Relaxed structures: P21/c Pt5Se4(001) on I4/mcm Hf2Ge(211)

4 cells of Pt5Se4(001) on 3 of Hf2Ge(211), with [1-10] along [01-1]; the film is strained by +4.5% and +3.9% in the plane and −4.3% along its normal. The learned potential PET-MAD placed the film on the substrate, for up to three pairs of terminations. DFT then relaxed up to 6 Å on each side of the interface, with the rest of the substrate held and the rest of the film rigid, and the same atoms of each slab alone.

The interface (30 Ge, 60 Hf, 60 Pt and 48 Se atoms), relaxed in r2SCAN+rVV10:
198
Lattice="-1.4598 8.2919 0 -16.0245 0 0 0 0 40.32" pbc="T T F"
Ge -11.379 1.463 6.617
Ge -6.037 1.463 6.617
Ge -0.696 1.463 6.617
Hf -14.17 5.146 7.112
Hf -8.828 5.146 7.112
Hf -3.487 5.146 7.112
Hf -16.949 7.273 7.374
Hf -11.607 7.273 7.374
Hf -6.266 7.273 7.374
Hf -14.147 1.94 7.482
Hf -8.806 1.94 7.482
Hf -3.464 1.94 7.482
Hf -11.601 3.979 7.803
Hf -6.259 3.979 7.803
Hf -0.918 3.979 7.803
Ge -14.238 7.856 7.838
Ge -8.896 7.856 7.838
Ge -3.554 7.856 7.838
Ge -15.552 5.925 9.33
Ge -10.21 5.925 9.33
Ge -4.869 5.925 9.33
Hf -11.368 1.394 9.537
Hf -6.027 1.394 9.537
Hf -0.685 1.394 9.537
Hf -14.165 3.535 9.863
Hf -8.824 3.535 9.863
Hf -3.483 3.535 9.863
Hf -12.888 6.423 9.999
Hf -7.547 6.423 9.999
Hf -2.205 6.423 9.999
Hf -14.19 0.246 10.298
Hf -8.848 0.246 10.298
Hf -3.507 0.246 10.298
Ge -11.496 4.028 10.6
Ge -6.154 4.028 10.6
Ge -0.813 4.028 10.6
Ge -12.79 2.13 11.867
Ge -7.448 2.13 11.867
Ge -2.107 2.13 11.867
Hf -15.422 5.916 12.11
Hf -10.081 5.916 12.11
Hf -4.739 5.916 12.11
Hf -12.873 8.032 12.419
Hf -7.531 8.032 12.419
Hf -2.19 8.032 12.419
Hf -15.46 2.624 12.597
Hf -10.119 2.624 12.597
Hf -4.778 2.624 12.597
Hf -12.911 4.74 12.906
Hf -7.569 4.74 12.906
Hf -2.228 4.74 12.906
Ge -14.084 0.235 13.15
Ge -8.742 0.235 13.15
Ge -3.401 0.235 13.15
Ge -16.832 6.622 14.444
Ge -11.509 6.637 14.414
Ge -6.172 6.64 14.413
Hf -1.989 2.119 14.65
Hf -12.697 2.138 14.684
Hf -7.344 2.135 14.698
Hf -10.14 4.245 15.021
Hf -4.769 4.263 15.006
Hf -15.46 4.231 15.057
Hf -14.178 7.13 15.214
Hf -8.842 7.144 15.212
Hf -3.48 7.119 15.154
Hf -15.469 0.99 15.346
Hf -4.803 0.979 15.433
Hf -10.191 0.962 15.453
Ge -12.805 4.735 15.744
Ge -7.47 4.728 15.719
Ge -2.099 4.701 15.715
Ge -3.364 2.82 16.959
Ge -14.123 2.805 17.109
Ge -8.784 2.811 17.069
Hf -6.075 6.635 17.144
Hf -16.74 6.558 17.238
Hf -11.467 6.777 17.174
Hf -2.238 0.393 17.584
Hf -12.758 0.394 17.705
Hf -7.457 0.497 17.68
Hf -11.462 3.332 17.762
Hf -5.98 3.448 17.764
Ge -15.668 0.83 17.923
Hf -0.764 3.387 17.918
Hf -9.024 5.373 17.988
Hf -3.495 5.482 17.979
Hf -14.053 5.439 18.12
Ge -4.879 0.866 18.218
Ge -10.096 0.976 18.31
Pt -11.188 5.441 19.442
Se -7.088 5.8 19.543
Pt -7.526 3.298 19.81
Se -13.074 7.337 19.787
Pt -16.488 7.846 19.839
Se -16.247 5.334 19.885
Pt -3.172 1.423 19.959
Se -3.92 3.78 20.017
Se -15.487 2.047 20.238
Se -4.051 7.319 20.186
Se -7.261 0.92 20.371
Se -11.676 2.975 20.383
Pt -14.195 5.375 21.448
Pt -1.963 4.752 21.647
Pt -6.062 6.786 21.632
Pt -5.733 3.857 21.703
Pt -14.591 8.127 21.681
Pt -9.174 0.594 21.818
Pt -5.245 1.153 21.766
Pt -1.365 1.888 21.766
Pt -13.63 2.665 21.773
Pt -9.659 3.286 21.753
Pt -2.258 7.472 21.809
Pt -10.176 6.076 21.952
Se -12.23 5.399 22.979
Se -8.121 6.788 23.034
Se -11.226 0.526 23.153
Se -3.266 1.31 23.198
Se -7.654 3.41 23.176
Se -3.902 4.706 23.183
Se -16.346 7.54 23.224
Se -15.577 2.666 23.287
Pt -11.683 2.98 23.531
Pt -16.017 5.084 23.474
Pt -4.297 7.17 23.54
Pt -7.191 0.942 23.566
Pt -15.261 0.932 25.116
Pt -3.607 3.004 25.116
Pt -7.978 5.077 25.116
Pt -12.349 7.15 25.116
Se -8.739 0.093 25.413
Se -13.111 2.166 25.413
Se -1.457 4.239 25.413
Se -5.828 6.312 25.413
Se -5.735 1.759 25.5
Se -10.106 3.832 25.5
Se -14.477 5.905 25.5
Se -2.824 7.978 25.5
Pt -11.859 0.581 26.914
Pt -2.602 1.282 26.939
Pt -16.23 2.654 26.914
Pt -6.973 3.355 26.939
Pt -4.577 4.727 26.914
Pt -11.345 5.428 26.939
Pt -8.948 6.8 26.914
Pt -15.716 7.501 26.939
Pt -9.357 1.983 26.953
Pt -13.728 4.056 26.953
Pt -2.074 6.129 26.953
Pt -6.445 8.202 26.953
Se -15.49 0.8 28.374
Se -3.837 2.873 28.374
Se -8.208 4.946 28.374
Se -12.579 7.019 28.374
Se -8.113 0.393 28.458
Se -12.484 2.466 28.458
Se -0.83 4.539 28.458
Se -5.201 6.612 28.458
Pt -5.958 1.624 28.758
Pt -10.329 3.696 28.758
Pt -14.7 5.769 28.758
Pt -3.046 7.842 28.758
Pt -13.97 1.63 30.353
Pt -2.317 3.703 30.353
Pt -6.688 5.776 30.353
Pt -11.059 7.849 30.353
Se -1.945 1.245 30.673
Se -10.057 1.989 30.669
Se -6.316 3.318 30.673
Se -14.428 4.062 30.669
Se -10.687 5.391 30.673
Se -2.775 6.135 30.669
Se -15.058 7.464 30.673
Se -7.146 8.208 30.669
Pt -15.894 1.311 32.117
Pt -4.241 3.384 32.117
Pt -8.612 5.457 32.117
Pt -12.983 7.53 32.117
Pt -3.892 0.664 32.153
Pt -12.036 1.957 32.189
Pt -8.263 2.737 32.153
Pt -16.407 4.03 32.189
Pt -12.634 4.81 32.153
Pt -4.753 6.103 32.189
Pt -17.005 6.883 32.153
Pt -9.125 8.176 32.189
Se -13.946 1.345 33.648
Se -2.292 3.418 33.648
Se -6.663 5.491 33.648
Se -11.034 7.564 33.648
Pt -1.886 0.993 33.741
Pt -6.257 3.066 33.741
Pt -10.628 5.138 33.741
Pt -14.999 7.212 33.741
Se -5.819 0.666 33.775
Se -10.19 2.739 33.775
Se -14.561 4.812 33.775
Se -2.908 6.885 33.775

The strained slab of P21/c Pt5Se4(001) alone (60 Pt and 48 Se atoms), relaxed in r2SCAN+rVV10:
108
Lattice="-1.4598 8.2919 0 -16.0245 0 0 0 0 26.88" pbc="T T F"
Se -15.346 2.02 6.537
Se -3.692 4.093 6.537
Se -8.063 6.166 6.537
Se -12.434 8.239 6.537
Pt -3.234 1.697 6.59
Pt -7.606 3.77 6.59
Pt -11.976 5.843 6.59
Pt -16.348 7.916 6.59
Se -7.169 1.352 6.678
Se -11.54 3.425 6.678
Se -15.911 5.498 6.678
Se -4.258 7.571 6.678
Pt -9.098 0.719 8.152
Pt -5.241 1.389 8.246
Pt -1.248 2.022 8.186
Pt -13.469 2.792 8.152
Pt -9.613 3.462 8.246
Pt -5.619 4.094 8.186
Pt -1.816 4.865 8.152
Pt -13.984 5.535 8.246
Pt -9.99 6.167 8.187
Pt -6.187 6.938 8.152
Pt -2.33 7.608 8.246
Pt -14.361 8.24 8.187
Se -11.089 0.668 9.67
Se -3.192 1.424 9.703
Se -15.46 2.741 9.67
Se -7.564 3.497 9.703
Se -3.806 4.814 9.67
Se -11.935 5.57 9.703
Se -8.178 6.886 9.67
Se -16.306 7.643 9.703
Pt -7.188 1.032 9.997
Pt -11.559 3.105 9.997
Pt -15.93 5.178 9.997
Pt -4.276 7.251 9.997
Pt -15.183 1.044 11.62
Pt -3.53 3.116 11.62
Pt -7.901 5.189 11.62
Pt -12.272 7.263 11.62
Se -8.662 0.205 11.917
Se -13.033 2.279 11.917
Se -1.38 4.351 11.917
Se -5.751 6.424 11.917
Se -5.658 1.871 12.005
Se -10.029 3.944 12.005
Se -14.4 6.017 12.005
Se -2.747 8.09 12.005
Pt -11.782 0.693 13.419
Pt -2.525 1.394 13.444
Pt -16.153 2.766 13.419
Pt -6.896 3.467 13.444
Pt -4.5 4.839 13.419
Pt -11.267 5.54 13.444
Pt -8.871 6.912 13.419
Pt -15.638 7.613 13.444
Pt -4.908 0.022 13.458
Pt -9.279 2.095 13.458
Pt -13.65 4.168 13.458
Pt -1.997 6.241 13.458
Se -15.413 0.912 14.879
Se -3.759 2.985 14.879
Se -8.13 5.058 14.879
Se -12.502 7.131 14.879
Se -8.035 0.505 14.963
Se -12.406 2.578 14.963
Se -16.777 4.651 14.963
Se -5.124 6.724 14.963
Pt -5.88 1.736 15.263
Pt -10.251 3.808 15.263
Pt -14.622 5.881 15.263
Pt -2.969 7.955 15.263
Pt -13.893 1.742 16.857
Pt -2.239 3.815 16.857
Pt -6.611 5.888 16.857
Pt -10.982 7.961 16.857
Se -5.609 0.028 17.174
Se -1.867 1.357 17.177
Se -9.98 2.101 17.174
Se -6.238 3.43 17.177
Se -14.351 4.174 17.174
Se -10.609 5.503 17.177
Se -2.697 6.247 17.174
Se -14.981 7.576 17.177
Pt -15.817 1.423 18.621
Pt -4.163 3.496 18.621
Pt -8.534 5.569 18.621
Pt -12.906 7.642 18.621
Pt -3.814 0.776 18.657
Pt -11.958 2.069 18.693
Pt -8.185 2.849 18.657
Pt -16.329 4.142 18.693
Pt -12.557 4.922 18.657
Pt -4.676 6.215 18.693
Pt -16.927 6.995 18.657
Pt -9.047 8.288 18.693
Pt -1.808 1.105 20.245
Se -13.868 1.458 20.153
Pt -6.179 3.178 20.245
Se -2.215 3.53 20.153
Pt -10.551 5.251 20.245
Se -6.586 5.604 20.153
Pt -14.922 7.324 20.245
Se -10.957 7.676 20.153
Se -5.741 0.778 20.279
Se -10.112 2.851 20.279
Se -14.483 4.924 20.279
Se -2.83 6.997 20.279
